Relaxed point defects in C3Be8N2Li2 (R-3m)

Each is one defect in a periodic cell, named by the atoms that it adds and removes. Nearby atoms may have rearranged, and its site needn't be the most stable one. Unless it was free, the lattice is the bulk crystal's, which may come from another functional.

One N vacancy (Be72C27Li18N17, net moment 1 μB), relaxed in r2SCAN:
134
Lattice="4.5638 7.9047 0 -9.1275 0 0 -7.6063 11.4178 12.8496" pbc="T T T"
Be -6.082 1.758 0.626
Be -3.046 1.759 0.625
Be 0 1.762 0.623
Be -4.563 4.387 0.625
Be -1.522 4.391 0.618
Be 1.52 4.39 0.625
Be -3.038 7.024 0.623
Be -0.001 7.026 0.625
Be 3.038 7.024 0.624
Be -7.607 2.641 1.866
Be -4.564 2.635 1.863
Be -1.521 2.642 1.864
Be -6.09 5.268 1.866
Be -3.036 5.267 1.864
Be -0.002 5.269 1.87
Be -4.564 7.904 1.859
Be -1.516 7.901 1.866
Be 1.517 7.901 1.866
C -7.607 4.392 2.491
C -4.563 4.385 2.477
C -1.522 4.391 2.49
C -6.091 7.023 2.468
C -3.036 7.022 2.466
C 0 7.026 2.491
C -4.565 9.669 2.466
C -1.514 9.665 2.475
C 1.516 9.665 2.477
Be -9.129 3.525 3.116
Be -6.083 3.513 3.113
Be -3.044 3.513 3.113
Be -7.616 6.143 3.117
Be -4.564 6.145 3.083
Be -1.511 6.141 3.116
Be -6.088 8.784 3.083
Be -3.038 8.785 3.077
Be 0 8.784 3.113
Be -6.093 7.022 4.337
Be -3.032 7.023 4.333
Be -4.562 9.673 4.333
Be -10.665 4.382 4.393
Be -7.591 4.382 4.392
Be -4.564 4.407 4.354
Be -9.128 7.044 4.392
Be -7.593 9.653 4.354
Be -1.536 9.653 4.351
N -4.567 6.138 4.784
N -6.095 8.785 4.784
N -3.028 8.791 4.772
N -10.651 6.149 4.861
N -7.603 6.15 4.864
N -9.128 8.778 4.863
N -7.602 11.42 4.865
N -4.564 11.415 4.861
N -1.526 11.42 4.863
Li -4.552 7.911 5.547
Li -9.128 5.269 5.712
Li -9.128 10.539 5.72
Li -12.225 5.317 5.754
Li -6.033 5.308 5.751
Li -10.716 7.929 5.75
Li -7.547 7.93 5.751
Li -6.072 10.468 5.754
Li -3.055 10.469 5.75
Li -4.563 11.416 7.042
Li -6.086 14.054 7.042
Li -3.046 14.051 7.047
Li -9.128 8.77 7.08
Li -7.594 11.425 7.079
Li -1.533 11.424 7.08
Li -5.958 8.715 7.234
Li -3.151 8.721 7.23
Li 0.005 14.197 7.234
N -10.647 7.896 8.012
N -7.603 7.895 8.007
N -9.127 10.54 7.982
N -6.076 10.545 8.012
N -3.049 10.546 8.012
N -7.597 13.179 8.012
N -4.564 13.174 7.986
N -1.528 13.182 8.007
Be -10.649 9.661 8.473
Be -7.601 9.659 8.469
Be -9.127 12.302 8.469
Be -6.073 12.303 8.478
Be -3.055 12.303 8.477
Be -4.564 14.917 8.477
Be -4.564 9.866 8.574
Be -7.429 14.829 8.574
Be -1.695 14.831 8.584
Be -9.126 10.54 9.729
Be -4.564 13.174 9.738
Be -9.136 15.804 9.693
Be -12.138 10.551 9.764
Be -6.117 10.551 9.765
Be -10.644 13.14 9.764
Be -7.612 13.141 9.765
Be -6.059 15.831 9.764
Be -3.07 15.83 9.764
C -13.692 9.668 10.354
C -10.645 9.663 10.362
C -7.61 9.663 10.361
C -12.17 12.296 10.36
C -9.128 12.292 10.361
C -6.085 12.296 10.363
C -10.659 14.925 10.36
C -7.601 14.927 10.354
C -4.564 14.931 10.36
Be -13.691 11.427 10.99
Be -10.637 11.411 11.001
Be -7.618 11.411 11.003
Be -12.178 14.048 10.99
Be -6.077 14.048 10.99
Be -9.129 14.06 10.984
Be -10.643 16.683 10.984
Be -7.614 16.683 10.981
Be -4.564 16.701 11.001
Be -15.212 12.296 12.237
Be -12.17 12.296 12.234
Be -9.128 12.3 12.237
Be -13.691 14.931 12.234
Be -10.655 14.928 12.227
Be -7.603 14.929 12.228
Be -12.167 17.563 12.237
Be -9.127 17.57 12.228
Be -6.089 17.563 12.235
C -13.689 11.418 12.844
C -10.651 11.418 12.846
C -7.607 11.418 12.846
C -12.172 14.052 12.841
C -9.129 14.056 12.839
C -6.084 14.054 12.844
C -10.647 16.685 12.839
C -7.608 16.687 12.843
C -4.565 16.686 12.846
